Relaxed surfaces of Ta6O (C2/c)

Miller indices refer to the conventional cell with roughly a = 4.9 Å, b = 9.7 Å, c = 9.7 Å, beta = 94.8°. A slab's termination, or an adsorbate's site, needn't be the most stable one. Unless it was free, the lattice is the bulk crystal's, which may come from another functional.

A (001) slab (8 O and 48 Ta atoms), relaxed in r2SCAN with the first 30 atoms held:
56
Lattice="5.4286 0 0 1.0656 8.7008 0 0 0 34.2426" pbc="T T F"
O 1.509 4.174 12.286
O 4.756 8.525 12.286
Ta 0.547 2.518 13.497
Ta 3.421 3.952 13.471
Ta 3.794 6.868 13.497
Ta 1.24 8.302 13.471
Ta 3.038 1.198 13.646
Ta 0.857 5.548 13.646
Ta 1.647 0.284 15.761
Ta 4.894 4.635 15.761
Ta 4.511 1.881 15.936
Ta 1.957 3.315 15.909
Ta 2.33 6.231 15.936
Ta 5.204 7.665 15.909
O 0.995 1.658 17.121
O 4.242 6.009 17.121
Ta 2.898 1.439 18.333
Ta 3.277 4.343 18.306
Ta 0.716 5.789 18.333
Ta 1.095 8.693 18.306
Ta 5.713 3.003 18.481
Ta 3.531 7.353 18.481
Ta 1.848 3.571 20.597
Ta 5.095 7.921 20.597
Ta 1.416 0.785 20.745
Ta 4.663 5.135 20.745
Ta 4.284 2.231 20.772
Ta 2.103 6.581 20.772
O 3.319 0.565 21.957
O 1.137 4.916 21.957
O 1.487 0.797 7.663
Ta 0.508 2.265 8.743
Ta 1.488 8.054 8.698
Ta 3.156 0.808 8.772
Ta 3.559 3.772 8.777
Ta 0.998 5.131 8.777
Ta 3.964 6.513 8.81
Ta 2.149 2.835 10.883
Ta 5.459 7.193 10.907
Ta 1.758 0.064 11.093
Ta 4.639 1.53 11.131
Ta 5.006 4.43 11.096
Ta 2.474 5.86 11.098
Ta 5.249 0.323 23.115
Ta 3.08 4.666 23.135
Ta 3.427 7.571 23.149
Ta 5.617 3.23 23.152
Ta 2.636 1.893 23.343
Ta 5.908 6.255 23.36
Ta 1.115 1.09 25.443
Ta 1.691 3.919 25.433
Ta 4.174 2.503 25.489
Ta 4.559 5.26 25.491
Ta 2.11 6.869 25.524
Ta 4.841 8.277 25.491
O 3.849 6.907 26.568

A (001) slab (4 O and 24 Ta atoms), relaxed in r2SCAN with the first 14 atoms held:
28
Lattice="4.8667 0 0 2.4334 4.8527 0 0 0 33.0575" pbc="T T F"
O 1.812 3.22 12.286
Ta 2.861 1.617 13.497
Ta 2.868 4.83 13.471
Ta 5.158 3.253 13.646
Ta 5.351 1.6 15.761
Ta 2.774 0.023 15.936
Ta 2.781 3.235 15.909
O 3.83 1.633 17.121
Ta 0.02 0.023 18.306
Ta 4.88 3.235 18.333
Ta 2.31 1.6 18.481
Ta 2.503 3.253 20.597
Ta 4.8 1.617 20.745
Ta 4.793 4.83 20.772
O 4.803 1.682 7.631
Ta 0.666 0.085 8.697
Ta 5.537 3.183 8.746
Ta 3.094 1.526 8.808
Ta 3.299 3.233 10.889
Ta 5.571 1.606 11.089
Ta 5.579 4.836 11.139
O 5.841 3.222 21.946
Ta 2.055 1.617 23.14
Ta 6.923 4.838 23.143
Ta 4.349 3.224 23.346
Ta 2.044 3.225 25.427
Ta 2.005 0.053 25.463
Ta 4.436 1.543 25.467

A (11-1) slab (6 O and 36 Ta atoms), relaxed in r2SCAN:
42
Lattice="5.4286 0 0 -1.8098 10.3228 0 0 0 27.2438" pbc="T T F"
O 0.031 3.104 7.546
Ta -0.053 4.989 8.028
O -1.124 9.385 8.008
Ta 3.799 2.355 8.343
Ta 0.551 10.21 8.583
Ta -1.145 7.639 8.976
Ta 2.748 5.107 9.178
Ta 1.154 2.645 9.402
Ta 5.044 0.15 9.67
Ta 1.688 8.079 10.111
Ta 0.275 5.657 10.547
Ta 4.146 3.274 10.806
Ta 2.639 0.799 11.112
Ta -0.696 8.694 11.472
Ta 3.253 6.362 11.585
Ta 0.187 1.426 12.199
Ta 1.681 3.803 12.167
Ta 2.193 9.191 12.798
Ta 0.691 6.717 13.147
O 2.608 5.501 13.315
Ta 4.533 4.28 13.475
Ta 3.027 1.804 13.769
O 4.952 0.583 13.928
Ta -0.369 9.69 14.097
Ta 3.557 7.216 14.446
Ta 1.944 4.658 15.045
Ta 0.451 2.282 15.077
Ta 2.497 10.045 15.659
Ta 1.017 7.713 15.772
Ta -0.508 5.285 16.131
Ta 3.414 2.811 16.437
Ta 1.856 0.427 16.697
Ta -1.367 8.328 17.132
Ta 2.516 5.934 17.574
Ta 0.978 3.439 17.842
Ta 4.812 0.977 18.066
Ta 1.466 8.768 18.268
Ta -0.23 6.197 18.66
Ta 3.761 3.73 18.901
Ta 2.185 1.095 19.216
O 1.445 7.022 19.236
O 2.101 2.98 19.698

A (132) slab (10 O and 60 Ta atoms), relaxed in r2SCAN:
70
Lattice="8.7659 0 0 0.0306 11.3016 0 0 0 24.2335" pbc="T T F"
O 0.925 1.535 7.245
O 2.471 7.169 7.276
Ta 5.031 2.963 7.537
Ta 3.755 8.786 7.513
Ta 2.653 0.097 7.625
Ta 7.939 3.008 7.593
Ta 2.231 3.113 7.594
Ta 1.121 5.635 7.646
Ta 4.167 5.675 7.644
Ta 7.039 5.669 7.623
Ta 0.702 8.645 7.566
Ta 6.58 8.624 7.624
Ta 5.541 11.269 7.634
Ta 8.408 11.25 7.592
Ta 8.42 7.366 9.731
O 5.643 0.116 9.818
Ta 0.948 1.535 9.77
Ta 3.861 1.546 9.75
Ta 6.953 1.691 9.787
Ta 5.858 4.152 9.825
Ta 0.131 4.322 9.85
O 7.153 5.749 9.842
Ta 2.456 7.205 9.785
Ta 5.359 7.152 9.783
Ta 1.611 10.001 9.797
Ta 7.464 10.023 9.843
Ta 3.085 4.363 9.872
Ta 4.422 9.797 9.86
Ta 5.655 0.14 12.062
Ta 8.619 0.163 12.085
Ta 2.872 0.311 12.106
Ta 1.809 2.776 12.127
Ta 4.827 2.925 12.148
O 3.088 4.362 12.132
Ta 1.336 5.772 12.095
Ta 7.155 5.817 12.076
Ta 4.332 5.972 12.105
Ta 0.38 8.417 12.128
Ta 3.375 8.618 12.139
O 1.623 10.028 12.101
Ta 7.791 2.947 12.172
Ta 6.322 8.572 12.158
Ta 6.493 1.396 14.447
O 7.804 2.972 14.416
Ta 3.101 4.388 14.437
Ta 6.013 4.366 14.39
Ta 0.289 4.593 14.374
Ta 2.255 7.184 14.448
O 6.324 8.64 14.392
Ta 1.626 10.026 14.361
Ta 4.58 10.067 14.384
Ta 7.619 10.238 14.409
Ta 0.819 1.541 14.484
Ta 3.732 1.553 14.463
Ta 5.057 7.023 14.502
Ta 8.118 7.238 14.45
Ta 5.507 0.079 16.64
Ta 2.028 2.991 16.609
Ta 5.069 3.139 16.641
Ta 7.936 3.12 16.6
Ta 6.897 5.766 16.609
Ta 0.544 8.714 16.589
Ta 6.438 8.72 16.611
Ta 3.591 8.754 16.588
Ta 2.481 11.276 16.639
Ta 8.416 0.124 16.697
Ta 0.957 5.603 16.721
Ta 4.01 5.744 16.668
O 3.756 1.552 16.988
O 2.24 7.22 16.957

A (13-2) slab (10 O and 60 Ta atoms), relaxed in r2SCAN:
70
Lattice="8.7659 0 0 1.3504 10.8551 0 0 0 26.9244" pbc="T T F"
O 5.115 9.502 7.651
O 9.344 10.307 7.71
Ta 2.899 5.989 8.488
Ta 3.507 0.344 8.714
Ta 6.535 0.373 8.741
Ta 4.565 3.183 8.739
Ta 6.51 8.485 8.728
Ta 9.566 8.576 8.726
Ta 0.688 0.453 8.838
Ta 7.414 3.071 8.845
Ta 5.623 5.757 8.831
Ta 3.669 8.525 8.803
Ta 1.629 3.109 8.935
Ta 8.532 5.714 8.887
O 1.677 5.134 9.834
Ta 5.52 1.81 10.877
Ta 7.69 7.246 10.892
Ta 1.728 7.081 11.025
Ta 2.478 1.633 11.083
Ta 8.304 1.664 11.084
Ta 3.513 4.394 11.074
Ta 6.404 4.439 11.133
Ta 4.623 7.084 11.055
Ta 2.716 9.82 11.073
Ta 5.663 9.836 11.087
Ta 8.606 9.862 11.081
Ta 9.212 4.305 11.277
O 4.34 0.924 12.275
O 6.461 6.416 12.288
Ta 1.553 3.018 13.346
Ta 3.628 8.428 13.262
Ta 4.312 2.849 13.439
Ta 7.245 2.89 13.447
Ta 6.439 8.332 13.438
Ta 0.254 0.232 13.487
Ta 6.103 0.2 13.461
Ta 2.381 5.715 13.485
Ta 8.214 5.674 13.477
Ta 9.356 8.364 13.463
Ta 5.14 5.546 13.579
Ta 3.065 0.136 13.662
O 8.998 2.148 14.637
O 2.353 7.64 14.65
Ta 6.246 4.259 15.648
Ta 9.054 4.125 15.791
Ta 4.215 6.931 15.841
Ta 7.155 6.9 15.84
Ta 2.38 9.583 15.837
Ta 8.203 9.557 15.843
Ta 2.069 1.48 15.869
Ta 4.965 1.484 15.9
Ta 3.18 4.17 15.851
Ta 5.327 9.599 15.851
Ta 7.769 1.318 16.033
Ta 1.173 6.754 16.048
O 5.016 3.43 17.091
Ta 6.926 2.85 18.038
Ta 5.063 5.455 17.989
Ta 3.023 0.039 18.121
Ta 1.069 2.807 18.094
Ta 8.045 5.493 18.079
Ta 6.004 8.111 18.086
Ta 0.183 0.079 18.196
Ta 2.128 5.381 18.185
Ta 3.185 8.221 18.21
Ta 8.924 8.191 18.184
Ta 7.242 10.843 18.199
Ta 3.794 2.575 18.437
O 7.465 9.112 19.214
O 2.928 9.918 19.274

A (112) slab (8 O and 48 Ta atoms), relaxed in r2SCAN:
56
Lattice="5.4286 0 0 -0.694 13.5161 0 0 0 27.4427" pbc="T T F"
O 4.325 10.777 7.637
Ta 4.905 1.923 7.846
Ta 3.185 12.389 7.79
O 3.509 6.306 7.949
Ta 0.572 11.3 8.621
Ta 2.391 1.069 8.65
Ta 3.768 4.442 8.713
Ta 4.858 7.597 8.755
Ta 1.012 3.303 9.641
Ta 2.247 6.886 9.557
Ta 3.508 10.114 9.569
Ta 5.316 0.032 9.685
Ta 0.928 9.177 10.625
Ta 2.141 12.533 10.588
Ta 3.931 2.357 10.674
Ta -0.198 5.762 10.655
Ta 2.752 4.973 11.588
Ta 3.811 8.099 11.62
Ta -0.347 11.531 11.621
Ta 1.363 1.117 11.717
O 2.051 3.054 11.676
Ta 2.594 10.737 12.629
Ta 0.155 3.742 12.671
Ta 1.218 6.904 12.695
O 1.935 8.813 12.651
Ta 4.32 0.281 12.798
Ta 3.04 2.736 13.664
Ta 0.019 9.47 13.651
Ta 4.198 6.061 13.779
Ta 1.096 12.844 13.792
Ta 2.917 8.517 14.645
Ta 0.591 1.894 14.748
Ta 1.654 5.055 14.772
Ta 3.95 11.577 14.814
O 4.608 13.501 14.792
Ta 0.446 7.681 15.726
Ta 3.427 0.699 15.823
O -0.242 5.744 15.767
Ta 1.462 10.783 15.821
Ta 4.485 3.825 15.854
Ta 2.007 3.036 16.788
Ta 3.306 6.441 16.768
Ta 0.186 13.137 16.818
Ta 4.403 9.781 16.855
Ta 0.797 5.495 17.802
Ta 1.922 8.766 17.758
Ta 4.99 1.912 17.886
Ta 3.035 12.2 17.874
Ta 2.379 1.2 18.688
Ta 3.47 4.356 18.729
Ta 4.847 7.728 18.792
Ta 0.543 11.014 18.822
O 3.729 2.492 19.493
Ta 2.333 6.875 19.597
Ta 3.359 9.925 19.653
O 2.219 11.536 19.806

A (10-1) slab (10 O and 60 Ta atoms), relaxed in r2SCAN:
70
Lattice="9.7054 0 0 0 10.4803 0 0 0 26.1277" pbc="T T F"
O 1.609 3.397 7.423
O 6.478 4.202 7.937
O 8.071 9.437 7.909
Ta 8.062 7.51 8.243
Ta 6.406 2.253 8.256
Ta 0.044 2.533 8.326
Ta 3.191 2.511 8.268
Ta 1.615 7.844 8.391
Ta 4.92 7.774 8.38
Ta 4.9 4.557 9.195
Ta 1.583 4.672 9.204
Ta 9.616 9.841 9.182
Ta 3.316 9.859 9.235
Ta 7.983 4.616 9.262
Ta 6.562 9.888 9.259
Ta 1.637 1.432 10.113
Ta 3.234 6.707 10.081
Ta 4.824 1.543 10.347
Ta 8.098 1.576 10.32
Ta 0.015 6.804 10.309
Ta 6.435 6.817 10.347
Ta 0.059 3.651 11.39
Ta 3.211 3.69 11.396
Ta 6.419 3.654 11.395
Ta 1.636 8.921 11.395
Ta 4.798 8.887 11.415
Ta 8.133 8.902 11.393
O 1.627 2.136 12.021
O 3.213 7.369 12.011
Ta 6.491 0.466 12.248
Ta 8.08 5.698 12.24
Ta 0.03 0.603 12.513
Ta 3.22 0.635 12.548
Ta 4.816 5.837 12.511
Ta 1.626 5.868 12.518
Ta 8.079 2.737 13.61
Ta 4.889 2.769 13.617
Ta 6.485 7.97 13.579
Ta 9.676 8.002 13.615
Ta 1.626 2.907 13.887
Ta 3.214 8.14 13.879
O 6.492 1.236 14.117
O 8.078 6.469 14.107
Ta 6.495 4.916 14.731
Ta 3.286 4.952 14.733
Ta 9.646 4.954 14.738
Ta 1.572 10.184 14.735
Ta 4.908 10.198 14.713
Ta 8.069 10.165 14.733
Ta 3.271 1.789 15.781
Ta 9.691 1.802 15.819
Ta 1.608 7.029 15.808
Ta 4.881 7.062 15.78
Ta 6.471 1.898 16.047
Ta 8.068 7.173 16.015
Ta 8.122 3.933 16.923
Ta 1.722 3.989 16.866
Ta 4.806 4.048 16.933
Ta 0.09 9.245 16.946
Ta 3.143 9.198 16.869
Ta 6.389 9.227 16.892
Ta 4.785 0.832 17.747
Ta 8.091 0.762 17.737
Ta 9.661 6.073 17.802
Ta 1.643 1.095 17.884
Ta 6.515 6.095 17.859
Ta 3.299 6.353 17.872
O 3.227 4.403 18.191
O 1.635 9.649 18.219
O 8.097 5.208 18.705
